Relaxed structures: P4/nmm CaHCl(001) on Fm-3m TbN(100)

4 cells of CaHCl(001) on 5 of TbN(100), with [010] along [01-3]; the film is strained by +2.1% and +2.1% in the plane and −2.6% along its normal. The learned potential PET-MAD placed the film on the substrate, for up to three pairs of terminations. DFT then relaxed up to 6 Å on each side of the interface, with the rest of the substrate held and the rest of the film rigid, and the same atoms of each slab alone.

The interface (24 Ca, 24 Cl, 24 H, 45 N and 45 Tb atoms), relaxed in r2SCAN+rVV10:
162
Lattice="3.4758 6.9516 0 -6.9516 3.4758 0 0 0 53.76" pbc="T T F"
N -1.743 1.734 6.649
Tb -3.476 3.474 6.616
Tb 0 3.474 6.616
N -5.219 5.21 6.649
N -1.743 5.21 6.649
N 1.733 5.21 6.649
Tb -3.476 6.95 6.616
Tb 0 6.95 6.616
N -1.743 8.686 6.649
Tb -3.476 10.425 6.616
Tb -1.734 1.739 8.988
N -3.481 3.474 8.972
N -0.005 3.474 8.972
Tb -5.21 5.214 8.988
Tb -1.734 5.214 8.988
Tb 1.742 5.214 8.988
N -3.481 6.95 8.972
N -0.005 6.95 8.972
N 3.47 6.95 8.972
Tb -1.734 8.69 8.988
Tb 0 0 11.432
N -1.738 1.738 11.432
Tb -3.476 3.476 11.432
Tb 0 3.476 11.432
N -5.214 5.214 11.432
N -1.738 5.214 11.432
N 1.738 5.214 11.432
Tb -3.476 6.952 11.432
Tb 0 6.952 11.432
N -1.738 8.69 11.432
N 0 0 13.889
Tb -1.738 1.738 13.889
N -3.476 3.476 13.889
N 0 3.476 13.889
Tb -5.214 5.214 13.889
Tb -1.738 5.214 13.889
Tb 1.738 5.214 13.889
N -3.476 6.952 13.889
N 0 6.952 13.889
Tb -1.738 8.69 13.889
Tb 0 0 16.347
N -1.738 1.738 16.347
Tb -3.476 3.476 16.347
Tb 0 3.476 16.347
N -5.214 5.214 16.347
N -1.738 5.214 16.347
N 1.738 5.214 16.347
Tb -3.476 6.952 16.347
Tb 0 6.952 16.347
N -1.738 8.69 16.347
N 0 0 18.805
Tb -1.738 1.738 18.805
N -3.476 3.476 18.805
N 0 3.476 18.805
Tb -5.214 5.214 18.805
Tb -1.738 5.214 18.805
Tb 1.738 5.214 18.805
N -3.476 6.952 18.805
N 0 6.952 18.805
Tb -1.738 8.69 18.805
Tb 0 0 21.263
N -1.738 1.738 21.263
Tb -3.476 3.476 21.263
Tb 0 3.476 21.263
N -5.214 5.214 21.263
N -1.738 5.214 21.263
N 1.738 5.214 21.263
Tb -3.476 6.952 21.263
Tb 0 6.952 21.263
N -1.738 8.69 21.263
N 0.002 0.009 23.744
Tb -1.728 1.745 23.717
N -3.485 3.478 23.744
N 0.008 3.474 23.744
Tb -5.213 5.213 23.736
Tb -1.746 5.206 23.717
Tb 1.747 5.204 23.717
N -3.478 6.943 23.744
N -0.001 6.952 23.747
Tb -1.745 8.698 23.717
N -1.761 1.764 26.046
N -1.717 5.187 26.045
N 1.763 5.236 26.045
N -1.766 8.669 26.046
Tb -3.476 3.459 26.129
Tb 0.002 3.493 26.129
N -5.214 5.214 26.115
Tb -3.459 6.95 26.129
Tb 0.001 6.951 26.057
Tb 3.46 6.952 26.13
Cl -0.801 0.702 29.149
Cl -4.175 2.667 29.15
Cl 0.71 4.28 29.151
Cl -2.662 6.246 29.151
Ca -5.208 5.212 30.154
Ca -1.733 3.473 30.278
Ca 0.005 6.949 30.304
Ca -3.47 8.688 30.278
H -2.574 1.718 31.539
H -0.002 2.57 31.528
H -6.043 3.466 31.528
H -3.463 4.377 31.527
H -0.891 5.228 31.539
H 1.726 6.053 31.539
H -4.373 6.956 31.528
H -1.715 7.846 31.539
Ca -0.845 0.855 32.822
Ca -4.328 2.623 32.822
Ca 0.863 4.324 32.822
Ca -2.62 6.092 32.822
Cl -1.732 3.473 33.851
Cl -5.208 5.211 33.851
Cl 0.006 6.949 33.851
Cl -3.47 8.687 33.851
Cl -0.864 0.865 35.833
Cl -4.34 2.603 35.833
Cl 0.874 4.341 35.833
Cl -2.602 6.079 35.833
Ca -1.734 3.471 36.86
Ca -5.21 5.209 36.86
Ca 0.003 6.947 36.86
Ca -3.472 8.685 36.86
H -2.602 1.733 38.158
H 0.005 2.604 38.158
H -6.078 3.471 38.158
H -3.471 4.342 38.158
H -0.864 5.209 38.158
H 1.743 6.08 38.158
H -4.34 6.947 38.158
H -1.733 7.818 38.158
Ca -0.865 0.866 39.457
Ca -4.341 2.604 39.457
Ca 0.873 4.342 39.457
Ca -2.603 6.08 39.457
Cl -1.732 3.473 40.484
Cl -5.208 5.211 40.484
Cl 0.006 6.949 40.484
Cl -3.47 8.687 40.484
Cl -0.864 0.865 42.465
Cl -4.34 2.603 42.465
Cl 0.874 4.341 42.465
Cl -2.602 6.079 42.465
Ca -1.739 3.474 43.493
Ca -5.215 5.212 43.493
Ca -0.001 6.95 43.493
Ca -3.477 8.688 43.493
H -2.606 1.736 44.775
H 0.001 2.603 44.776
H -6.082 3.474 44.775
H -3.475 4.341 44.776
H -0.868 5.212 44.775
H 1.739 6.079 44.776
H -4.344 6.95 44.775
H -1.737 7.817 44.776
Ca -0.867 0.867 46.059
Ca -4.343 2.604 46.059
Ca 0.871 4.342 46.059
Ca -2.605 6.08 46.059
Cl -1.735 3.476 47.179
Cl -5.21 5.214 47.179
Cl 0.003 6.952 47.179
Cl -3.472 8.69 47.179

The strained slab of P4/nmm CaHCl(001) alone (24 Ca, 24 Cl and 24 H atoms), relaxed in r2SCAN+rVV10:
72
Lattice="3.4758 6.9516 0 -6.9516 3.4758 0 0 0 32" pbc="T T F"
Cl -0.86 0.865 6.979
Cl -4.331 2.61 6.979
Cl 0.874 4.347 6.979
Cl -2.598 6.089 6.979
Ca -1.73 3.476 8.099
Ca -5.207 5.213 8.106
Ca 0.007 6.952 8.097
Ca -3.469 8.689 8.098
H -2.6 1.734 9.382
H 0.007 2.604 9.382
H -6.076 3.472 9.382
H -3.468 4.344 9.381
H -0.863 5.211 9.382
H 1.744 6.08 9.38
H -4.34 6.948 9.382
H -1.73 7.82 9.382
Ca -0.862 0.864 10.665
Ca -4.336 2.604 10.665
Ca 0.875 4.343 10.666
Ca -2.599 6.081 10.665
Cl -1.731 3.47 11.694
Cl -5.206 5.208 11.694
Cl 0.007 6.946 11.694
Cl -3.469 8.684 11.694
Cl -0.862 0.862 13.675
Cl -4.338 2.6 13.675
Cl 0.876 4.338 13.675
Cl -2.6 6.076 13.675
Ca -1.733 3.468 14.702
Ca -5.209 5.206 14.702
Ca 0.005 6.944 14.702
Ca -3.471 8.682 14.702
H -2.6 1.73 16.001
H 0.007 2.601 16.001
H -6.076 3.468 16.001
H -3.469 4.339 16.001
H -0.862 5.206 16.001
H 1.745 6.077 16.001
H -4.338 6.944 16.001
H -1.731 7.815 16.001
Ca -0.863 0.863 17.299
Ca -4.339 2.601 17.299
Ca 0.874 4.339 17.299
Ca -2.601 6.077 17.299
Cl -1.731 3.47 18.327
Cl -5.206 5.208 18.327
Cl 0.007 6.946 18.327
Cl -3.469 8.684 18.327
Cl -0.862 0.862 20.308
Cl -4.338 2.6 20.308
Cl 0.876 4.338 20.308
Cl -2.6 6.076 20.308
Ca -1.737 3.471 21.336
Ca -5.213 5.208 21.336
Ca 0.001 6.946 21.336
Ca -3.475 8.684 21.336
H -2.604 1.733 22.618
H 0.003 2.6 22.618
H -6.08 3.471 22.618
H -3.473 4.338 22.618
H -0.866 5.209 22.618
H 1.741 6.076 22.618
H -4.342 6.947 22.618
H -1.735 7.814 22.618
Ca -0.866 0.863 23.901
Ca -4.341 2.601 23.901
Ca 0.872 4.339 23.901
Ca -2.603 6.077 23.901
Cl -1.733 3.473 25.021
Cl -5.209 5.211 25.021
Cl 0.005 6.949 25.021
Cl -3.471 8.687 25.021
